Relaxed structures: Mo(110) on ZnTiO3(10−14) (ilmenite structure)

The metal film is strained to fit the substrate, and the learned potential PET-MAD placed it. DFT then relaxed the substrate's upper half and the film's two nearest planes, with the rest of the film rigid.

The interface (44 Mo, 48 O, 16 Ti and 16 Zn atoms), relaxed in r2SCAN+rVV10:
124
Lattice="-2.8452 4.1839 0 -12.3048 -8.3677 0 0 0 29.7908" pbc="T T F"
O -12.955 -4.591 5.5
O -6.802 -0.407 5.5
O -10.509 -6.246 6.19
O -4.356 -2.062 6.19
O -9.512 -1.215 6.198
O -3.359 2.969 6.198
Ti -14.453 -4.013 6.454
Ti -8.301 0.171 6.454
Zn -11.468 -1.832 6.655
Zn -5.315 2.352 6.655
Ti -11.852 -5.19 6.8
Ti -5.7 -1.007 6.8
O -12.923 -6.884 7.012
Zn -8.736 -2.823 7.048
O -6.77 -2.7 7.012
Zn -2.583 1.361 7.048
O -10.775 -3.585 7.207
O -4.623 0.599 7.207
O -13.549 -4.4 7.992
O -7.396 -0.216 7.992
O -8.632 -4.707 8.17
O -2.479 -0.523 8.17
O -11.32 -5.554 8.869
O -5.168 -1.37 8.869
O -9.208 -2.211 8.982
O -3.055 1.973 8.982
Ti -10.333 -4.007 9.166
Ti -4.18 0.177 9.166
Zn -13.379 -6.072 9.307
Zn -7.227 -1.888 9.307
Zn -13.509 -3.128 9.562
Zn -7.356 1.056 9.562
Ti -10.485 -1.034 9.673
Ti -4.332 3.15 9.673
O -11.561 -2.799 9.889
O -5.409 1.385 9.889
O -6.612 -3.672 9.955
O -0.46 0.512 9.955
O -9.285 -4.438 10.688
O -3.132 -0.254 10.688
O -13.419 -4.856 10.921
O -7.232 -0.688 10.909
O -11.146 -6.517 11.645
O -4.962 -2.364 11.646
O -9.912 -1.464 11.584
O -3.765 2.715 11.62
Zn -9.187 -6.217 11.93
Ti -8.861 0.062 11.905
Zn -5.839 2.054 11.931
Ti -15.031 -4.112 11.962
Zn -9.2 -3.193 12.257
Zn -3.037 0.981 12.286
Ti -12.42 -5.401 12.404
Ti -6.287 -1.273 12.422
O -7.28 -2.964 12.597
O -1.131 1.252 12.641
O -11.438 -3.773 12.693
O -5.178 0.276 12.732
O -7.876 -0.398 13.43
O -9.154 -5.015 13.545
O -14.054 -4.543 13.505
O -2.904 -1.08 13.645
O -9.662 -2.455 14.229
O -11.783 -5.753 14.292
O -5.686 -1.715 14.331
O -3.43 1.472 14.345
Ti -10.709 -4.203 14.475
Ti -4.483 -0.317 14.464
Ti -10.925 -1.322 15.035
Zn -5.168 -3.481 15.107
Ti -4.752 2.446 15.115
Zn -11.157 -7.413 15.179
Zn -13.667 -5.894 15.23
Zn -7.931 -1.92 15.191
O -7.319 -3.89 15.601
O -11.771 -3.034 15.63
O -5.644 0.818 15.593
O -9.728 -4.709 16.018
O -3.708 -0.96 16.167
O -0.937 -0.534 16.185
Mo -9.033 -0.378 17.404
Mo -12.63 -7.261 17.5
Mo -12.991 -4.193 17.519
Mo -8.642 -3.556 17.481
Mo -4.727 0.403 17.543
Mo -4.291 -2.7 17.552
Mo -2.706 2.346 17.594
Mo -10.746 -5.406 17.706
Mo -11.001 -2.416 17.686
Mo -6.738 -1.537 17.698
Mo -2.334 -0.744 17.735
Mo -8.413 -4.978 19.749
Mo -10.426 -6.898 19.799
Mo -12.842 -5.742 19.81
Mo -10.844 -3.849 19.814
Mo -6.468 -3.09 19.769
Mo -8.87 -1.94 19.777
Mo -4.499 -1.158 19.822
Mo -6.904 -0.023 19.772
Mo -2.52 0.746 19.807
Mo -4.932 1.889 19.794
Mo -2.93 3.784 19.793
Mo -12.618 -7.259 22.033
Mo -10.64 -5.357 22.033
Mo -13.052 -4.216 22.033
Mo -8.661 -3.455 22.033
Mo -4.271 -2.694 22.033
Mo -11.073 -2.314 22.033
Mo -6.683 -1.553 22.033
Mo -2.292 -0.793 22.033
Mo -9.095 -0.412 22.033
Mo -4.704 0.348 22.033
Mo -2.726 2.25 22.033
Mo -10.423 -6.878 24.256
Mo -12.835 -5.737 24.256
Mo -8.445 -4.976 24.256
Mo -10.856 -3.835 24.256
Mo -6.466 -3.075 24.256
Mo -8.878 -1.934 24.256
Mo -4.487 -1.173 24.256
Mo -6.899 -0.032 24.256
Mo -2.509 0.729 24.256
Mo -4.921 1.87 24.256
Mo -2.942 3.772 24.256

The substrate's slab alone (48 O, 16 Ti and 16 Zn atoms), relaxed in r2SCAN+rVV10:
80
Lattice="-2.8452 4.1839 0 -12.3048 -8.3677 0 0 0 29.7908" pbc="T T F"
O -12.955 -4.591 5.5
O -6.802 -0.407 5.5
O -10.509 -6.246 6.19
O -4.356 -2.062 6.19
O -9.512 -1.215 6.198
O -3.359 2.969 6.198
Ti -14.453 -4.013 6.454
Ti -8.301 0.171 6.454
Zn -11.468 -1.832 6.655
Zn -5.315 2.352 6.655
Ti -11.852 -5.19 6.8
Ti -5.7 -1.007 6.8
O -12.923 -6.884 7.012
Zn -8.736 -2.823 7.048
O -6.77 -2.7 7.012
Zn -2.583 1.361 7.048
O -10.775 -3.585 7.207
O -4.623 0.599 7.207
O -13.549 -4.4 7.992
O -7.396 -0.216 7.992
O -8.632 -4.707 8.17
O -2.479 -0.523 8.17
O -11.32 -5.554 8.869
O -5.168 -1.37 8.869
O -9.208 -2.211 8.982
O -3.055 1.973 8.982
Ti -10.333 -4.007 9.166
Ti -4.18 0.177 9.166
Zn -13.379 -6.072 9.307
Zn -7.227 -1.888 9.307
Zn -13.509 -3.128 9.562
Zn -7.356 1.056 9.562
Ti -10.485 -1.034 9.673
Ti -4.332 3.15 9.673
O -11.561 -2.799 9.889
O -5.409 1.385 9.889
O -6.612 -3.672 9.955
O -0.46 0.512 9.955
O -9.285 -4.438 10.688
O -3.132 -0.254 10.688
O -13.393 -4.826 10.913
O -7.241 -0.642 10.913
O -9.921 -1.447 11.619
O -3.769 2.737 11.619
O -11.132 -6.493 11.696
O -4.98 -2.309 11.696
Ti -12.204 -8.265 11.91
Ti -6.052 -4.082 11.91
Zn -9.183 -6.172 12.02
Zn -3.031 -1.988 12.02
Zn -9.31 -3.233 12.266
Zn -3.158 0.951 12.266
Ti -12.353 -5.287 12.426
Ti -6.2 -1.104 12.426
O -7.332 -2.9 12.594
O -1.18 1.284 12.594
O -11.364 -3.739 12.718
O -5.212 0.445 12.718
O -14.065 -4.59 13.418
O -7.912 -0.406 13.418
O -9.14 -4.896 13.589
O -2.987 -0.712 13.589
O -11.916 -5.71 14.378
O -5.763 -1.526 14.378
Zn -7.805 -2.289 14.531
Zn -1.652 1.895 14.531
O -9.769 -2.41 14.578
O -3.616 1.774 14.578
Ti -10.838 -4.102 14.785
Ti -4.685 0.082 14.785
Zn -11.226 -7.464 14.933
Zn -5.073 -3.28 14.933
Ti -8.237 -5.281 15.129
Ti -2.085 -1.097 15.129
O -7.028 -3.894 15.386
O -12.184 -3.05 15.395
O -0.875 0.29 15.386
O -6.032 1.133 15.395
O -9.736 -4.705 16.084
O -3.583 -0.521 16.084

The strained film alone (44 Mo atoms), relaxed in r2SCAN+rVV10:
44
Lattice="-2.8452 4.1839 0 -12.3048 -8.3677 0 0 0 29.7908" pbc="T T F"
Mo -12.207 -6.473 18.372
Mo -10.228 -4.571 18.372
Mo -5.838 -3.811 18.372
Mo -12.64 -3.43 18.372
Mo -8.25 -2.67 18.372
Mo -3.859 -1.909 18.372
Mo -10.662 -1.529 18.372
Mo -6.271 -0.768 18.372
Mo -1.881 -0.007 18.372
Mo -4.293 1.134 18.372
Mo -2.314 3.036 18.372
Mo -11.991 -7.989 20.524
Mo -10.013 -6.087 20.524
Mo -12.425 -4.946 20.524
Mo -8.034 -4.186 20.524
Mo -10.446 -3.045 20.524
Mo -6.056 -2.284 20.524
Mo -8.467 -1.143 20.524
Mo -4.077 -0.382 20.524
Mo -6.489 0.759 20.524
Mo -2.098 1.52 20.524
Mo -4.51 2.661 20.524
Mo -12.206 -6.467 22.757
Mo -10.228 -4.565 22.757
Mo -5.837 -3.804 22.757
Mo -12.639 -3.424 22.757
Mo -8.249 -2.663 22.757
Mo -3.859 -1.903 22.757
Mo -10.661 -1.522 22.757
Mo -6.271 -0.762 22.757
Mo -1.88 -0.001 22.757
Mo -4.292 1.14 22.757
Mo -2.313 3.042 22.757
Mo -11.99 -7.988 24.98
Mo -10.011 -6.086 24.98
Mo -12.423 -4.945 24.98
Mo -8.032 -4.185 24.98
Mo -10.444 -3.044 24.98
Mo -6.054 -2.283 24.98
Mo -8.466 -1.142 24.98
Mo -4.075 -0.381 24.98
Mo -6.487 0.76 24.98
Mo -2.097 1.521 24.98
Mo -4.509 2.662 24.98
